Relaxed point defects in K4Bi3SbO12 (R3)

Each is one defect in a periodic cell, named by the atoms that it adds and removes. Nearby atoms may have rearranged, and its site needn't be the most stable one. Unless it was free, the lattice is the bulk crystal's, which may come from another functional.

O in place of one Sb atom (Bi9K12O37Sb2, charge -1), loosely relaxed in r2SCAN:
60
Lattice="-8.4272 -4.8655 0 -8.4272 4.8655 0 0 3.2436 -12.192" pbc="T T T"
K -5.561 -0.058 -11.761
K -11.206 0.082 -11.742
K -8.503 4.858 -11.749
O -8.983 0.046 -10.398
O -6.76 1.893 -10.414
O -12.417 1.961 -10.42
O -15.123 2.922 -10.392
O -9.518 2.886 -10.421
O -3.869 2.932 -10.416
O -11.781 4.925 -10.41
O -6.21 4.919 -10.419
O -9.581 6.804 -10.397
Bi -5.612 3.25 -9.28
Bi -8.42 -1.612 -9.235
Bi -11.233 3.253 -9.246
Bi -14.05 1.626 -9.09
Bi -8.425 1.63 -9.091
Bi -2.804 1.639 -9.085
O -15.8 1.908 -7.95
O -10.187 1.911 -7.963
O -4.57 1.916 -7.967
O -7.298 3.024 -7.986
O -10.603 4.836 -7.957
O -4.964 4.822 -7.987
O -7.811 -0.027 -7.931
O -12.91 2.991 -7.942
O -1.68 3.015 -7.946
K -5.616 0.008 -6.451
K -11.231 0.027 -6.405
K -8.418 4.87 -6.334
K -8.359 -1.751 -5.615
K -5.758 3.248 -5.632
K -11.148 3.397 -5.618
O -14.957 0.6 -4.626
O -1.41 1.32 -4.558
O -8.848 2.946 -4.618
O -12.046 -1.413 -4.076
O -6.273 -1.416 -4.112
O -9.577 -0.002 -4.058
O -4.061 0.17 -4.119
O -6.522 1.301 -4.103
O -12.026 1.441 -4.073
Bi -13.983 1.621 -3.254
Bi -8.449 1.613 -3.224
Bi -2.815 1.667 -3.225
Sb -11.224 0.006 -2.901
Sb -5.62 0.013 -2.884
O -8.418 4.869 -2.218
O -5.284 -1.658 -1.763
O -10.724 -1.612 -1.817
O -12.894 0.365 -1.84
O -10.093 1.264 -1.821
O -7.212 0.554 -1.744
O -15.787 0.818 -1.69
O -4.333 1.11 -1.747
O -8.212 3.484 -1.68
O -1.25 0.494 -1.647
K -8.333 -1.664 -0.645
K -5.689 3.192 -0.636
K -11.243 3.346 -0.623

O in place of one Sb atom (Bi9K12O37Sb2, charge -3), loosely relaxed in r2SCAN:
60
Lattice="-8.4272 -4.8655 0 -8.4272 4.8655 0 0 3.2436 -12.192" pbc="T T T"
K -8.435 4.786 -11.906
K -5.55 0.028 -11.786
K -11.303 0.109 -11.753
O -9.009 0.063 -10.41
O -6.768 1.916 -10.403
O -3.879 2.936 -10.398
O -15.087 2.978 -10.355
O -9.512 2.957 -10.363
O -11.823 4.923 -10.354
O -6.217 4.946 -10.383
O -9.552 6.751 -10.379
O -12.409 1.973 -10.349
Bi -8.423 -1.596 -9.253
Bi -5.62 3.263 -9.254
Bi -11.233 3.266 -9.185
Bi -8.433 1.643 -9.091
Bi -2.806 1.648 -9.078
Bi -14.055 1.642 -9.042
O -7.786 -0.018 -7.954
O -4.575 1.921 -7.95
O -7.311 3.039 -7.971
O -1.693 3.059 -7.974
O -4.96 4.826 -7.962
O -15.828 1.923 -7.947
O -10.195 1.882 -7.946
O -12.908 2.987 -7.88
O -10.618 4.86 -7.912
K -5.591 -0.012 -6.383
K -11.265 0.007 -6.324
K -8.453 4.926 -6.262
K -8.377 -1.755 -5.574
K -5.769 3.216 -5.569
K -11.123 3.471 -5.504
O -14.876 0.647 -4.801
O -8.774 2.888 -4.784
O -1.611 1.437 -4.668
O -6.542 1.197 -4.193
O -6.261 -1.469 -4.138
O -9.605 0.021 -4.111
O -12.04 1.433 -4.127
O -12.111 -1.385 -3.957
O -4.061 0.102 -3.994
Bi -13.991 1.573 -3.27
Bi -8.414 1.623 -3.299
Bi -2.84 1.648 -3.08
Sb -5.68 -0.021 -2.865
Sb -11.198 0.065 -2.887
O -8.065 4.58 -2.103
O -7.404 0.306 -1.889
O -10.076 1.446 -1.943
O -12.757 0.552 -1.769
O -4.676 1.269 -1.763
O -7.667 3.192 -1.829
O -5.355 -1.661 -1.745
O -10.737 -1.429 -1.724
O -15.451 0.597 -1.737
O -1.837 0.684 -1.627
K -8.377 -2.058 -0.919
K -11.296 3.391 -0.724
K -13.851 -1.477 -0.548

O in place of one Sb atom (Bi9K12O37Sb2, charge +2, atomic moments summing to 0.9 μB), loosely relaxed in r2SCAN:
60
Lattice="-8.4272 -4.8655 0 -8.4272 4.8655 0 0 3.2436 -12.192" pbc="T T T"
K -5.686 -0.017 -11.766
K -11.266 -0.094 -11.646
K -8.413 4.813 -11.584
O -15.129 2.851 -10.45
O -8.995 0.027 -10.406
O -12.368 1.894 -10.379
O -6.791 1.894 -10.391
O -3.904 2.819 -10.399
O -6.132 4.866 -10.431
O -9.626 6.771 -10.432
O -9.512 2.891 -10.334
O -11.882 4.853 -10.305
Bi -8.425 -1.657 -9.289
Bi -11.234 3.207 -9.182
Bi -5.611 3.203 -9.247
Bi -14.033 1.583 -9.096
Bi -8.421 1.586 -9.047
Bi -2.802 1.589 -9.047
O -7.809 -0.098 -7.959
O -15.798 1.878 -8.009
O -5.034 4.783 -7.955
O -10.134 1.917 -7.868
O -4.508 1.958 -7.897
O -12.881 2.877 -7.877
O -7.259 2.906 -7.901
O -1.633 2.939 -7.934
O -10.603 4.804 -7.891
K -5.578 0.012 -6.645
K -11.281 -0.016 -6.549
K -8.307 4.872 -6.531
K -8.26 -1.686 -5.791
K -5.591 3.189 -5.717
K -11.14 3.336 -5.681
O -14.765 0.637 -4.859
O -6.097 -1.289 -4.332
O -3.996 0.367 -4.278
O -11.912 -1.433 -4.169
O -9.63 -0.027 -4.146
O -6.63 1.384 -4.052
O -11.899 1.469 -4.075
O -0.793 1.484 -3.979
Bi -13.927 1.712 -3.436
O -16.729 0.906 -3.153
O -8.928 3.313 -3.164
Bi -2.874 1.731 -3.138
Sb -5.516 -0.016 -2.966
Bi -8.423 1.169 -3.042
Sb -11.321 -0.004 -2.904
O -7.588 -3.049 -2.413
O -5.041 -1.655 -1.968
O -13.015 0.341 -1.96
O -10.829 -1.595 -1.753
O -4.436 1.167 -1.805
O -9.181 3.687 -1.789
O -1.465 -0.081 -1.71
O -7.119 0.261 -1.727
O -10.047 1.036 -1.718
K -5.54 3.2 -0.464
K -8.521 -1.59 -0.371
K -11.424 2.978 -0.344

O in place of one Sb atom (Bi9K12O37Sb2, charge -2, atomic moments summing to 0.9 μB), loosely relaxed in r2SCAN:
60
Lattice="-8.4272 -4.8655 0 -8.4272 4.8655 0 0 3.2436 -12.192" pbc="T T T"
K -5.564 -0.006 -11.769
K -8.464 4.827 -11.84
K -11.268 0.085 -11.748
O -8.997 0.055 -10.402
O -6.766 1.911 -10.403
O -12.412 1.963 -10.374
O -9.511 2.929 -10.389
O -3.881 2.931 -10.401
O -15.099 2.953 -10.366
O -11.807 4.921 -10.381
O -6.217 4.934 -10.388
O -9.564 6.774 -10.394
Bi -5.618 3.259 -9.254
Bi -8.421 -1.607 -9.245
Bi -11.23 3.26 -9.214
Bi -14.053 1.632 -9.054
Bi -8.43 1.64 -9.088
Bi -2.802 1.642 -9.085
O -10.193 1.894 -7.953
O -4.566 1.92 -7.955
O -7.301 3.024 -7.964
O -1.688 3.041 -7.969
O -4.956 4.826 -7.962
O -7.798 -0.024 -7.944
O -15.818 1.909 -7.947
O -12.912 3 -7.91
O -10.603 4.848 -7.939
K -11.224 0 -6.35
K -5.605 0.021 -6.402
K -8.438 4.889 -6.272
K -8.354 -1.774 -5.593
K -5.743 3.248 -5.585
K -11.155 3.444 -5.566
O -14.917 0.638 -4.687
O -8.833 2.878 -4.722
O -1.533 1.39 -4.646
O -6.26 -1.428 -4.123
O -9.593 -0.032 -4.073
O -6.529 1.26 -4.141
O -12.026 1.428 -4.108
O -12.082 -1.413 -3.997
O -4.049 0.127 -4.024
Bi -13.969 1.626 -3.258
Bi -8.444 1.585 -3.282
Bi -2.797 1.636 -3.122
Sb -11.221 0.021 -2.889
Sb -5.647 0.011 -2.861
O -8.081 4.684 -2.345
O -10.091 1.372 -1.9
O -7.334 0.413 -1.824
O -12.838 0.472 -1.804
O -7.867 3.369 -1.814
O -5.328 -1.657 -1.746
O -10.761 -1.501 -1.736
O -1.707 0.626 -1.652
O -15.608 0.709 -1.737
O -4.542 1.213 -1.736
K -8.371 -1.887 -0.78
K -11.282 3.368 -0.674
K -5.524 3.306 -0.561

K in place of one O atom (Bi9K13O35Sb3, charge +1), relaxed in r2SCAN:
60
Lattice="-8.4272 -4.8655 0 -8.4272 4.8655 0 0 3.2436 -12.192" pbc="T T T"
K -5.676 3.234 -12.173
K -5.654 -0.066 -11.756
K -8.556 5.017 -11.69
K -10.929 -0.118 -11.563
O -12.318 1.858 -10.452
O -1.167 2.15 -10.465
O -11.75 4.938 -10.478
O -15.062 2.915 -10.394
O -3.904 2.871 -10.38
O -6.226 4.924 -10.401
O -8.541 0.221 -10.34
O -9.349 2.909 -10.235
Bi -11.26 3.268 -9.315
Bi -8.321 -1.616 -9.2
Bi -14.011 1.558 -9.121
Bi -2.772 1.667 -9.094
Bi -5.722 3.119 -9.076
Bi -8.585 1.601 -8.728
O -12.944 3.019 -8.049
O -10.573 4.803 -8.028
O -10.442 1.808 -7.933
O -15.727 1.91 -7.943
O -1.58 2.961 -7.938
O -5.107 4.759 -7.912
O -4.375 1.977 -7.793
O -7.894 -0.104 -7.749
O -7.449 2.821 -7.565
K -5.573 0.01 -6.573
K -11.337 -0.183 -6.495
K -8.471 4.966 -6.466
K -11.274 3.171 -5.671
K -8.462 -1.631 -5.59
K -5.651 3.239 -5.563
O -6.182 -1.574 -4.306
O -4.019 0.253 -4.27
O -6.713 1.222 -4.294
O -11.85 -1.535 -4.173
O -9.702 0.247 -4.206
O -12.291 1.214 -4.204
O -6.878 5.078 -4.158
O -1.025 1.273 -4.131
O -9.099 3.362 -4.146
Sb -5.656 -0.03 -3.145
Bi -14.076 1.593 -3.127
Bi -8.472 1.605 -3.132
Bi -2.843 1.602 -3.096
Sb -11.278 -0.021 -2.954
Sb -8.465 4.85 -2.917
O -7.29 0.229 -1.971
O -5.099 -1.565 -1.943
O -4.623 1.233 -1.949
O -7.347 -3.607 -1.825
O -10.843 -1.608 -1.802
O -1.675 0.324 -1.801
O -12.881 0.389 -1.818
O -10.114 1.157 -1.818
O -7.903 3.247 -1.838
K -8.619 -1.597 -0.59
K -11.215 3.149 -0.591
K -5.548 3.306 -0.536

K in place of one O atom (Bi9K13O35Sb3, charge +3), loosely relaxed in r2SCAN:
60
Lattice="-8.4272 -4.8655 0 -8.4272 4.8655 0 0 3.2436 -12.192" pbc="T T T"
K -5.823 3.142 -12.094
K -14.081 4.694 -11.874
K -8.53 5.011 -11.774
K -11.038 -0.098 -11.711
O -8.591 0.187 -10.498
O -1.242 2.115 -10.541
O -15.123 2.814 -10.462
O -11.819 4.954 -10.442
O -12.347 1.813 -10.314
O -9.4 2.92 -10.312
O -4.039 2.867 -10.3
O -6.217 4.817 -10.129
Bi -8.396 -1.608 -9.316
Bi -11.263 3.299 -9.28
Bi -2.741 1.628 -9.111
Bi -14.048 1.725 -9.016
Bi -8.619 1.567 -8.917
Bi -5.375 3.443 -8.807
O -1.689 3.113 -8.084
O -15.835 1.967 -7.962
O -7.183 2.781 -8.041
O -12.958 3.19 -8.022
O -10.522 4.841 -8.023
O -7.905 -0.066 -7.888
O -10.326 1.949 -7.882
O -4.351 2.017 -7.725
O -13.448 0.198 -7.63
K -5.685 0.066 -6.494
K -8.381 4.802 -6.475
K -11.153 -0.056 -6.354
K -8.457 -1.701 -5.58
K -11.324 3.235 -5.585
K -5.59 3.204 -5.396
O -6.176 -1.577 -4.294
O -4.067 0.283 -4.257
O -6.718 1.202 -4.252
O -11.797 -1.557 -4.168
O -12.255 1.203 -4.181
O -1.052 1.209 -4.174
O -9.072 3.316 -4.182
O -6.884 5.082 -4.215
O -9.66 0.167 -4.141
Bi -14.074 1.568 -3.152
Sb -5.666 -0.053 -3.09
Bi -8.478 1.58 -3.114
Bi -2.842 1.567 -3.087
Sb -8.458 4.821 -2.955
Sb -11.274 -0.052 -2.919
O -7.33 -3.669 -1.857
O -5.162 -1.612 -1.901
O -7.284 0.254 -1.917
O -4.577 1.125 -1.858
O -7.911 3.231 -1.852
O -10.917 -1.649 -1.755
O -12.901 0.348 -1.83
O -1.643 0.316 -1.81
O -10.118 1.127 -1.787
K -8.611 -1.68 -0.765
K -11.245 3.151 -0.693
K -5.548 3.239 -0.621

K in place of one O atom (Bi9K13O35Sb3, charge -1), loosely relaxed in r2SCAN:
60
Lattice="-8.4272 -4.8655 0 -8.4272 4.8655 0 0 3.2436 -12.192" pbc="T T T"
K -5.662 3.194 -12.09
K -5.728 -0.095 -11.781
K -8.517 4.987 -11.754
K -11.009 -0.049 -11.602
O -8.672 0.065 -10.473
O -12.401 1.842 -10.458
O -9.553 2.941 -10.481
O -15.075 2.905 -10.394
O -6.286 4.914 -10.364
O -11.932 4.96 -10.408
O -9.579 6.854 -10.422
O -3.838 2.92 -10.336
Bi -11.279 3.249 -9.353
Bi -8.371 -1.609 -9.235
Bi -14.053 1.563 -9.11
Bi -2.783 1.642 -9.067
Bi -5.7 3.132 -8.958
Bi -8.455 1.684 -8.899
O -10.334 1.868 -8.012
O -12.943 2.997 -8.03
O -10.572 4.777 -8.038
O -15.767 1.908 -7.944
O -1.598 2.936 -7.923
O -5.058 4.818 -7.867
O -7.93 -0.113 -7.821
O -4.336 1.977 -7.705
O -7.316 2.841 -7.432
K -5.646 0.026 -6.591
K -11.244 -0.094 -6.543
K -8.465 4.935 -6.484
K -11.258 3.194 -5.725
K -8.454 -1.634 -5.638
K -5.584 3.251 -5.532
O -6.196 -1.555 -4.283
O -4.027 0.224 -4.252
O -6.661 1.232 -4.261
O -11.819 -1.511 -4.185
O -9.685 0.217 -4.193
O -12.257 1.24 -4.204
O -6.866 5.07 -4.165
O -0.988 1.288 -4.132
O -9.111 3.39 -4.143
Sb -5.646 -0.032 -3.102
Bi -14.064 1.595 -3.135
Bi -8.457 1.613 -3.133
Bi -2.833 1.602 -3.094
Sb -11.267 -0.013 -2.953
Sb -8.452 4.858 -2.922
O -5.076 -1.572 -1.916
O -7.271 0.219 -1.928
O -4.612 1.209 -1.898
O -7.34 -3.599 -1.833
O -10.845 -1.588 -1.791
O -1.644 0.324 -1.787
O -12.889 0.36 -1.83
O -10.134 1.179 -1.818
O -7.877 3.275 -1.836
K -8.631 -1.629 -0.582
K -11.19 3.165 -0.512
K -5.559 3.288 -0.513

K in place of one O atom (Bi9K13O35Sb3, charge +2, atomic moments summing to 0.8 μB), loosely relaxed in r2SCAN:
60
Lattice="-8.4272 -4.8655 0 -8.4272 4.8655 0 0 3.2436 -12.192" pbc="T T T"
K -5.734 3.209 -12.138
K -5.661 -0.117 -11.807
K -8.554 5.015 -11.731
K -10.963 -0.115 -11.641
O -1.207 2.143 -10.5
O -11.773 4.944 -10.474
O -8.556 0.193 -10.411
O -12.338 1.836 -10.409
O -15.089 2.856 -10.425
O -9.369 2.901 -10.282
O -3.952 2.875 -10.345
O -6.257 4.87 -10.267
Bi -11.259 3.276 -9.317
Bi -8.349 -1.623 -9.246
Bi -14.015 1.628 -9.071
Bi -2.756 1.638 -9.1
Bi -5.571 3.266 -8.947
Bi -8.604 1.575 -8.819
O -1.613 2.999 -7.987
O -12.945 3.103 -8.049
O -10.535 4.804 -8.041
O -15.762 1.931 -7.945
O -10.406 1.854 -7.925
O -7.902 -0.091 -7.807
O -4.356 1.97 -7.759
O -7.35 2.823 -7.758
O -5.025 4.894 -7.797
K -5.623 0.024 -6.531
K -8.441 4.917 -6.452
K -11.242 -0.136 -6.42
K -8.457 -1.648 -5.581
K -11.302 3.193 -5.636
K -5.627 3.233 -5.483
O -6.18 -1.574 -4.299
O -4.039 0.266 -4.266
O -6.72 1.213 -4.284
O -11.836 -1.539 -4.165
O -9.692 0.223 -4.182
O -12.281 1.211 -4.19
O -9.085 3.347 -4.166
O -6.881 5.083 -4.176
O -1.036 1.256 -4.145
Sb -5.662 -0.035 -3.124
Bi -14.078 1.587 -3.132
Bi -8.476 1.598 -3.127
Bi -2.847 1.59 -3.093
Sb -11.278 -0.03 -2.934
Sb -8.464 4.841 -2.932
O -7.288 0.246 -1.95
O -5.132 -1.578 -1.921
O -4.609 1.195 -1.913
O -7.344 -3.63 -1.834
O -10.874 -1.624 -1.781
O -1.668 0.317 -1.81
O -12.886 0.383 -1.813
O -10.112 1.143 -1.802
O -7.911 3.242 -1.844
K -8.613 -1.624 -0.67
K -11.234 3.145 -0.64
K -5.549 3.281 -0.578

K in place of one Bi atom (Bi8K13O36Sb3, charge -4), relaxed in r2SCAN:
60
Lattice="-8.4272 -4.8655 0 -8.4272 4.8655 0 0 3.2436 -12.192" pbc="T T T"
K -8.432 4.878 -12.104
K -5.61 0.003 -11.967
K -11.233 -0.009 -11.858
O -9.059 0.052 -10.359
O -12.366 1.888 -10.414
O -15.094 2.977 -10.4
O -9.455 2.987 -10.355
O -3.87 2.961 -10.374
O -11.875 4.911 -10.371
O -6.26 4.902 -10.407
O -9.546 6.733 -10.375
O -6.742 1.842 -10.349
Bi -8.409 -1.614 -9.244
Bi -11.231 3.239 -9.248
Bi -5.635 3.25 -9.245
Bi -14.05 1.626 -9.128
Bi -8.429 1.626 -9.062
Bi -2.812 1.625 -9.091
O -15.769 1.944 -7.951
O -10.21 1.856 -7.954
O -12.899 2.947 -7.956
O -5.038 4.836 -7.962
O -7.757 -0.031 -7.94
O -4.547 1.972 -7.92
O -7.333 3.038 -7.94
O -1.641 2.956 -7.925
O -10.673 4.816 -7.917
K -11.365 -0.17 -6.407
K -5.393 -0.024 -6.414
K -8.521 5.069 -6.412
K -8.298 -1.401 -5.512
K -11.104 3.029 -5.51
K -5.875 3.236 -5.516
O -6.078 -1.536 -4.257
O -9.942 -0.036 -4.256
O -15.289 0.365 -4.256
O -6.251 1.126 -4.267
O -9.088 3.757 -4.269
O -12.323 1.176 -4.248
O -12.134 -1.611 -4.107
O -3.782 0.044 -4.126
O -0.951 1.575 -4.12
Bi -14.042 1.621 -3.152
K -8.432 1.62 -3.156
Bi -2.806 1.621 -3.139
Sb -11.328 -0.06 -2.927
Sb -5.522 -0.051 -2.934
Sb -8.432 4.972 -2.937
O -7.349 -3.355 -1.938
O -4.85 -1.689 -1.935
O -13.085 0.18 -1.931
O -10.879 -1.641 -1.789
O -1.597 0.504 -1.797
O -4.372 1.119 -1.793
O -6.93 0.159 -1.645
O -10.446 1.057 -1.637
O -7.909 3.651 -1.645
K -5.651 3.05 -0.675
K -11.061 3.31 -0.661
K -8.566 -1.495 -0.649

K in place of one Bi atom (Bi8K13O36Sb3, charge -2, atomic moments summing to 1.7 μB), loosely relaxed in r2SCAN:
60
Lattice="-8.4272 -4.8655 0 -8.4272 4.8655 0 0 3.2436 -12.192" pbc="T T T"
K -8.44 4.873 -12.089
K -5.613 0.002 -11.915
K -11.235 -0.01 -11.795
O -9.045 0.05 -10.355
O -12.373 1.897 -10.402
O -6.75 1.862 -10.354
O -3.878 2.941 -10.379
O -15.101 2.964 -10.392
O -9.466 2.982 -10.351
O -11.86 4.909 -10.374
O -6.259 4.902 -10.396
O -9.547 6.736 -10.375
Bi -8.412 -1.618 -9.24
Bi -11.236 3.243 -9.242
Bi -5.629 3.25 -9.243
Bi -14.05 1.626 -9.119
Bi -8.429 1.628 -9.064
Bi -2.81 1.623 -9.094
O -5.028 4.838 -7.958
O -7.789 -0.032 -7.926
O -15.768 1.943 -7.944
O -10.194 1.888 -7.938
O -4.533 1.982 -7.919
O -1.64 2.943 -7.925
O -12.904 2.951 -7.947
O -7.31 3.007 -7.924
O -10.687 4.822 -7.913
K -11.306 -0.13 -6.458
K -5.459 0.015 -6.467
K -8.507 4.999 -6.472
K -8.279 -1.533 -5.58
K -11.225 3.083 -5.58
K -5.767 3.319 -5.582
O -6.059 -1.515 -4.261
O -15.312 0.368 -4.252
O -9.925 -0.178 -4.187
O -12.305 1.155 -4.239
O -6.143 1.222 -4.202
O -9.2 3.807 -4.223
O -12.069 -1.609 -4.117
O -3.795 0.083 -4.126
O -0.976 1.521 -4.131
K -8.439 1.628 -3.304
Bi -14.042 1.623 -3.156
Bi -2.804 1.619 -3.082
Sb -11.382 -0.079 -2.885
Sb -5.47 -0.079 -2.922
Sb -8.422 5.021 -2.906
O -7.333 -3.344 -1.921
O -4.859 -1.7 -1.915
O -13.108 0.189 -1.909
O -6.991 0.163 -1.775
O -1.569 0.531 -1.754
O -4.37 1.089 -1.753
O -10.918 -1.636 -1.743
O -10.407 1.086 -1.73
O -7.904 3.597 -1.742
K -8.575 -1.498 -0.618
K -5.656 3.052 -0.638
K -11.059 3.31 -0.634

K in place of one Bi atom (Bi8K13O36Sb3, charge -3, atomic moments summing to 0.8 μB), loosely relaxed in r2SCAN:
60
Lattice="-8.4272 -4.8655 0 -8.4272 4.8655 0 0 3.2436 -12.192" pbc="T T T"
K -8.436 4.873 -12.103
K -5.61 0.002 -11.955
K -11.235 -0.006 -11.833
O -9.053 0.049 -10.355
O -12.371 1.892 -10.404
O -6.746 1.851 -10.352
O -15.095 2.974 -10.389
O -9.462 2.985 -10.355
O -3.873 2.95 -10.376
O -11.871 4.908 -10.371
O -6.262 4.904 -10.402
O -9.545 6.731 -10.376
Bi -8.413 -1.62 -9.24
Bi -11.232 3.241 -9.244
Bi -5.634 3.253 -9.245
Bi -14.052 1.623 -9.12
Bi -8.431 1.629 -9.064
Bi -2.808 1.622 -9.095
O -12.901 2.949 -7.953
O -5.029 4.836 -7.96
O -7.774 -0.033 -7.938
O -15.771 1.941 -7.946
O -10.204 1.869 -7.95
O -4.54 1.973 -7.927
O -1.644 2.95 -7.927
O -7.321 3.023 -7.934
O -10.674 4.819 -7.919
K -11.337 -0.154 -6.424
K -5.428 -0.007 -6.431
K -8.516 5.031 -6.425
K -8.3 -1.449 -5.528
K -11.157 3.044 -5.533
K -5.824 3.269 -5.534
O -6.069 -1.53 -4.263
O -15.307 0.366 -4.259
O -12.33 1.158 -4.262
O -9.932 -0.054 -4.243
O -6.213 1.161 -4.238
O -9.148 3.769 -4.232
O -12.104 -1.615 -4.115
O -3.783 0.059 -4.125
O -0.96 1.56 -4.117
Bi -14.043 1.618 -3.16
K -8.429 1.624 -3.182
Bi -2.805 1.624 -3.114
Sb -11.344 -0.067 -2.931
Sb -5.496 -0.066 -2.934
Sb -8.432 5 -2.928
O -7.338 -3.353 -1.93
O -4.853 -1.697 -1.932
O -13.086 0.185 -1.932
O -10.896 -1.63 -1.773
O -1.579 0.524 -1.77
O -4.369 1.1 -1.773
O -6.949 0.145 -1.69
O -10.441 1.078 -1.68
O -7.889 3.639 -1.687
K -5.635 3.057 -0.663
K -11.069 3.318 -0.654
K -8.573 -1.512 -0.637

K in place of one Bi atom (Bi8K13O36Sb3, charge -1, atomic moments summing to 2.6 μB), loosely relaxed in r2SCAN:
60
Lattice="-8.4272 -4.8655 0 -8.4272 4.8655 0 0 3.2436 -12.192" pbc="T T T"
K -8.444 4.861 -12.086
K -5.607 0.007 -11.879
K -11.229 -0.007 -11.736
O -12.379 1.907 -10.402
O -3.882 2.926 -10.379
O -15.108 2.957 -10.393
O -11.845 4.911 -10.379
O -6.262 4.898 -10.392
O -9.547 6.737 -10.377
O -9.034 0.054 -10.347
O -6.757 1.864 -10.349
O -9.468 2.976 -10.339
Bi -8.418 -1.623 -9.239
Bi -11.241 3.248 -9.238
Bi -5.631 3.247 -9.242
Bi -14.051 1.623 -9.119
Bi -2.805 1.62 -9.089
Bi -8.426 1.628 -9.049
O -5.02 4.839 -7.961
O -7.821 -0.042 -7.902
O -15.77 1.932 -7.945
O -10.182 1.923 -7.912
O -4.526 1.99 -7.915
O -1.636 2.932 -7.916
O -12.915 2.954 -7.945
O -7.285 2.975 -7.892
O -10.705 4.821 -7.9
K -11.265 -0.091 -6.524
K -5.517 0.032 -6.521
K -8.501 4.934 -6.527
K -8.267 -1.665 -5.631
K -11.34 3.136 -5.617
K -5.661 3.406 -5.631
O -15.344 0.379 -4.26
O -6.072 -1.477 -4.233
O -9.937 -0.296 -4.175
O -12.304 1.136 -4.241
O -6.002 1.293 -4.154
O -9.302 3.843 -4.163
O -11.976 -1.586 -4.134
O -3.875 0.164 -4.131
O -1.016 1.446 -4.142
K -8.416 1.585 -3.485
Bi -14.049 1.627 -3.173
Bi -2.808 1.629 -3.032
Sb -8.408 5.059 -2.873
Sb -11.407 -0.067 -2.844
Sb -5.473 -0.108 -2.833
O -7.319 -3.323 -1.913
O -4.826 -1.739 -1.91
O -13.142 0.182 -1.918
O -7.905 3.536 -1.867
O -7.024 0.208 -1.813
O -10.349 1.123 -1.838
O -10.946 -1.62 -1.707
O -1.547 0.558 -1.72
O -4.346 1.06 -1.702
K -8.566 -1.475 -0.585
K -5.686 3.036 -0.612
K -11.032 3.298 -0.603

Bi in place of one O atom (Bi10K12O35Sb3, charge +1), loosely relaxed in r2SCAN:
60
Lattice="-8.4272 -4.8655 0 -8.4272 4.8655 0 0 3.2436 -12.192" pbc="T T T"
Bi -5.779 3.251 -12.171
K -5.562 -0.072 -11.759
K -8.699 4.987 -11.714
K -10.966 -0.132 -11.622
O -6.113 4.93 -10.793
O -4.127 2.752 -10.671
O -1.272 2.217 -10.598
O -12.262 1.87 -10.474
O -15.102 2.901 -10.523
O -11.668 4.905 -10.533
O -8.621 0.227 -10.315
O -9.296 2.939 -10.066
Bi -8.372 -1.645 -9.309
Bi -14.016 1.563 -9.303
Bi -11.26 3.28 -9.257
Bi -2.821 1.679 -9.215
Bi -5.86 3.089 -9.034
Bi -8.645 1.514 -8.615
O -15.841 1.691 -8.221
O -13.043 3.021 -8.121
O -1.684 3.044 -8.077
O -5.135 4.785 -8.071
O -10.667 4.88 -8.001
O -4.436 1.988 -7.917
O -7.849 -0.234 -7.776
O -10.486 1.843 -7.816
O -7.4 2.663 -7.441
K -11.429 -0.136 -6.485
K -5.566 0.008 -6.518
K -8.44 4.919 -6.428
K -8.548 -1.632 -5.589
K -11.24 3.304 -5.59
K -5.56 3.174 -5.49
O -6.289 -1.589 -4.208
O -11.764 -1.381 -4.187
O -4.143 0.207 -4.151
O -9.635 0.327 -4.221
O -6.683 1.245 -4.185
O -12.228 1.354 -4.183
O -15.187 0.144 -4.127
O -0.849 1.283 -4.088
O -9.057 3.415 -4.123
Sb -5.696 -0.068 -3.076
Bi -14.033 1.584 -3.12
Bi -8.456 1.672 -3.12
Sb -11.214 0.054 -2.953
Bi -2.717 1.656 -3.04
Sb -8.363 4.861 -2.875
O -7.295 0.234 -1.854
O -7.199 -3.657 -1.776
O -5.201 -1.558 -1.803
O -12.778 0.53 -1.798
O -10.068 1.26 -1.832
O -7.786 3.222 -1.837
O -10.819 -1.429 -1.719
O -1.419 0.362 -1.649
O -4.729 0.987 -1.494
K -13.872 -1.433 -0.668
K -11.196 3.232 -0.724
K -8.61 -1.768 -0.606

Bi in place of one O atom (Bi10K12O35Sb3, charge +3), loosely relaxed in r2SCAN:
60
Lattice="-8.4272 -4.8655 0 -8.4272 4.8655 0 0 3.2436 -12.192" pbc="T T T"
Bi -5.614 3.333 -12.178
K -5.556 -0.038 -11.689
K -8.66 4.966 -11.619
K -10.907 -0.125 -11.502
O -6.046 4.939 -10.792
O -4.1 2.707 -10.683
O -1.258 2.225 -10.576
O -15.089 2.906 -10.489
O -11.63 4.888 -10.506
O -12.249 1.887 -10.447
O -8.578 0.23 -10.268
O -9.277 2.919 -9.997
Bi -8.349 -1.661 -9.271
Bi -13.997 1.576 -9.26
Bi -2.8 1.66 -9.194
Bi -11.246 3.271 -9.21
Bi -5.865 3.087 -9.045
Bi -8.661 1.479 -8.565
O -15.833 1.664 -8.203
O -13.029 3.024 -8.082
O -1.661 3.01 -8.053
O -5.129 4.774 -8.072
O -10.691 4.872 -7.956
O -4.42 2.011 -7.94
O -10.501 1.807 -7.772
O -7.849 -0.248 -7.73
O -7.384 2.627 -7.456
K -5.53 0.068 -6.558
K -11.428 -0.241 -6.462
K -8.494 4.879 -6.469
K -8.446 -1.676 -5.581
K -11.337 3.216 -5.577
K -5.653 3.229 -5.507
O -6.142 -1.567 -4.247
O -9.677 0.212 -4.157
O -12.279 1.207 -4.169
O -6.702 1.232 -4.193
O -11.881 -1.548 -4.073
O -15.286 0.21 -4.14
O -4.026 0.337 -4.092
O -1.012 1.271 -4.102
O -9.107 3.363 -4.12
Sb -5.678 -0.039 -3.081
Bi -14.063 1.576 -3.088
Bi -8.49 1.621 -3.091
Bi -2.762 1.635 -3.003
Sb -11.257 -0.011 -2.906
Sb -8.44 4.848 -2.904
O -7.315 -3.626 -1.796
O -5.148 -1.529 -1.829
O -7.235 0.283 -1.827
O -12.813 0.484 -1.757
O -10.067 1.113 -1.763
O -7.931 3.246 -1.808
O -10.855 -1.595 -1.711
O -1.632 0.356 -1.745
O -4.627 1.103 -1.638
K -11.155 3.121 -0.664
K -14.022 -1.403 -0.618
K -8.604 -1.654 -0.514
